Relaxed structures from a DFT study of AlH2F adsorbed on Mo(110)

They can include metastable forms and reference structures, such as a clean host or a free molecule. Learned potentials proposed many of the starting structures, and made any amorphous part.

A slab (AlFH2Mo64), relaxed in rev-vdW-DF2 with the first 32 atoms held:
68
Lattice="10.9074 0 0 -3.6358 10.2836 0 0 0 22.5" pbc="T T F"
Mo 0 0 6
Mo 2.727 0 6
Mo 5.454 0 6
Mo 8.181 0 6
Mo -0.909 2.571 6
Mo 1.818 2.571 6
Mo 4.545 2.571 6
Mo 7.272 2.571 6
Mo -1.818 5.142 6
Mo 0.909 5.142 6
Mo 3.636 5.142 6
Mo 6.363 5.142 6
Mo -2.727 7.713 6
Mo 0 7.713 6
Mo 2.727 7.713 6
Mo 5.454 7.713 6
Mo 0.909 1.285 8.226
Mo 3.636 1.285 8.226
Mo 6.363 1.285 8.226
Mo 9.089 1.285 8.226
Mo 0 3.856 8.226
Mo 2.727 3.856 8.226
Mo 5.454 3.856 8.226
Mo 8.181 3.856 8.226
Mo -0.909 6.427 8.226
Mo 1.818 6.427 8.226
Mo 4.545 6.427 8.226
Mo 7.272 6.427 8.226
Mo -1.818 8.998 8.226
Mo 0.909 8.998 8.226
Mo 3.636 8.998 8.226
Mo 6.363 8.998 8.226
Mo 7.254 2.561 10.448
Mo 0.924 5.163 10.443
Mo 0.005 7.731 10.449
Mo 0.002 0.001 10.463
Mo 2.722 0.001 10.461
Mo 5.455 0.004 10.467
Mo 1.811 2.577 10.468
Mo 4.539 2.572 10.457
Mo 9.983 2.572 10.469
Mo -1.801 5.145 10.454
Mo 3.641 5.14 10.461
Mo 6.372 5.137 10.466
Mo -2.726 7.712 10.461
Mo 2.729 7.715 10.47
Mo 5.459 7.712 10.471
Mo 4.548 10.281 10.473
Mo 0.92 1.268 12.615
Mo 3.631 1.276 12.597
Mo 6.349 1.277 12.587
Mo 9.102 1.261 12.592
Mo 2.765 3.852 12.611
Mo 5.413 3.854 12.611
Mo 1.828 6.42 12.599
Mo 4.555 6.431 12.601
Mo 7.287 6.419 12.628
Mo -0.916 6.453 12.59
Mo -1.83 8.995 12.611
Mo 0.901 8.981 12.598
Mo 3.626 8.997 12.611
Mo 6.365 8.984 12.604
Mo 0.061 3.842 12.658
Mo 8.117 3.837 12.659
H 8.229 3.473 14.449
H 0.085 3.584 14.464
Al -1.375 4.689 14.719
F -1.4 5.079 16.334

A slab (AlFH2Mo64), relaxed in rev-vdW-DF2 with the first 32 atoms held:
68
Lattice="10.9074 0 0 -3.6358 10.2836 0 0 0 22.5" pbc="T T F"
Mo 0 0 6
Mo 2.727 0 6
Mo 5.454 0 6
Mo 8.181 0 6
Mo -0.909 2.571 6
Mo 1.818 2.571 6
Mo 4.545 2.571 6
Mo 7.272 2.571 6
Mo -1.818 5.142 6
Mo 0.909 5.142 6
Mo 3.636 5.142 6
Mo 6.363 5.142 6
Mo -2.727 7.713 6
Mo 0 7.713 6
Mo 2.727 7.713 6
Mo 5.454 7.713 6
Mo 0.909 1.285 8.226
Mo 3.636 1.285 8.226
Mo 6.363 1.285 8.226
Mo 9.089 1.285 8.226
Mo 0 3.856 8.226
Mo 2.727 3.856 8.226
Mo 5.454 3.856 8.226
Mo 8.181 3.856 8.226
Mo -0.909 6.427 8.226
Mo 1.818 6.427 8.226
Mo 4.545 6.427 8.226
Mo 7.272 6.427 8.226
Mo -1.818 8.998 8.226
Mo 0.909 8.998 8.226
Mo 3.636 8.998 8.226
Mo 6.363 8.998 8.226
Mo 4.553 2.582 10.445
Mo 8.173 7.701 10.445
Mo 5.465 0.001 10.459
Mo 8.179 0.001 10.457
Mo 10.903 0.001 10.467
Mo -0.907 2.569 10.469
Mo 1.815 2.575 10.467
Mo 7.275 2.571 10.461
Mo -1.816 5.138 10.461
Mo 0.908 5.143 10.457
Mo 3.632 5.15 10.463
Mo 6.362 5.142 10.462
Mo 0.003 7.702 10.459
Mo 2.721 7.717 10.463
Mo 5.445 7.714 10.463
Mo -0.905 10.281 10.464
Mo 3.676 1.319 12.608
Mo 6.373 1.273 12.614
Mo 9.073 1.306 12.604
Mo 5.467 3.843 12.591
Mo -0.025 3.865 12.604
Mo 2.692 3.877 12.615
Mo 8.162 3.87 12.616
Mo -0.894 6.422 12.614
Mo 1.815 6.42 12.617
Mo 4.544 6.428 12.594
Mo 7.288 6.419 12.591
Mo -1.836 8.949 12.608
Mo 0.943 8.975 12.642
Mo 3.642 9.003 12.617
Mo 6.331 9.024 12.615
Mo 0.891 1.298 12.679
H 2.433 2.189 13.762
H -3.071 9.831 13.762
Al -0.561 10.037 14.671
F -0.817 10.219 16.302

A slab (AlFH2Mo64), relaxed in rev-vdW-DF2 with the first 32 atoms held:
68
Lattice="10.9074 0 0 -3.6358 10.2836 0 0 0 22.5" pbc="T T F"
Mo 0 0 6
Mo 2.727 0 6
Mo 5.454 0 6
Mo 8.181 0 6
Mo -0.909 2.571 6
Mo 1.818 2.571 6
Mo 4.545 2.571 6
Mo 7.272 2.571 6
Mo -1.818 5.142 6
Mo 0.909 5.142 6
Mo 3.636 5.142 6
Mo 6.363 5.142 6
Mo -2.727 7.713 6
Mo 0 7.713 6
Mo 2.727 7.713 6
Mo 5.454 7.713 6
Mo 0.909 1.285 8.226
Mo 3.636 1.285 8.226
Mo 6.363 1.285 8.226
Mo 9.089 1.285 8.226
Mo 0 3.856 8.226
Mo 2.727 3.856 8.226
Mo 5.454 3.856 8.226
Mo 8.181 3.856 8.226
Mo -0.909 6.427 8.226
Mo 1.818 6.427 8.226
Mo 4.545 6.427 8.226
Mo 7.272 6.427 8.226
Mo -1.818 8.998 8.226
Mo 0.909 8.998 8.226
Mo 3.636 8.998 8.226
Mo 6.363 8.998 8.226
Mo 8.188 0.011 10.445
Mo 0.901 5.131 10.445
Mo 0.009 -0.001 10.463
Mo 5.451 0.011 10.459
Mo -0.909 2.571 10.462
Mo 1.822 2.563 10.463
Mo 4.546 2.57 10.457
Mo 7.27 2.574 10.461
Mo 3.638 5.138 10.467
Mo 6.36 5.144 10.47
Mo 9.086 5.142 10.461
Mo -2.725 7.712 10.457
Mo -0.011 7.712 10.459
Mo 2.723 7.716 10.464
Mo 5.458 7.712 10.467
Mo -0.903 10.28 10.463
Mo 0.91 1.285 12.594
Mo 3.639 1.292 12.617
Mo 6.347 1.29 12.614
Mo 9.073 1.294 12.591
Mo 2.762 3.835 12.615
Mo 5.479 3.848 12.604
Mo 8.2 3.843 12.616
Mo -0.013 3.87 12.591
Mo -0.919 6.44 12.614
Mo 1.778 6.394 12.608
Mo 7.288 6.407 12.604
Mo -1.823 8.993 12.617
Mo 0.876 9.022 12.642
Mo 3.653 9.047 12.608
Mo 6.394 8.972 12.615
Mo 4.563 6.415 12.679
H 3.021 5.523 13.762
H 4.889 8.166 13.763
Al 2.383 7.956 14.67
F 2.639 7.774 16.301
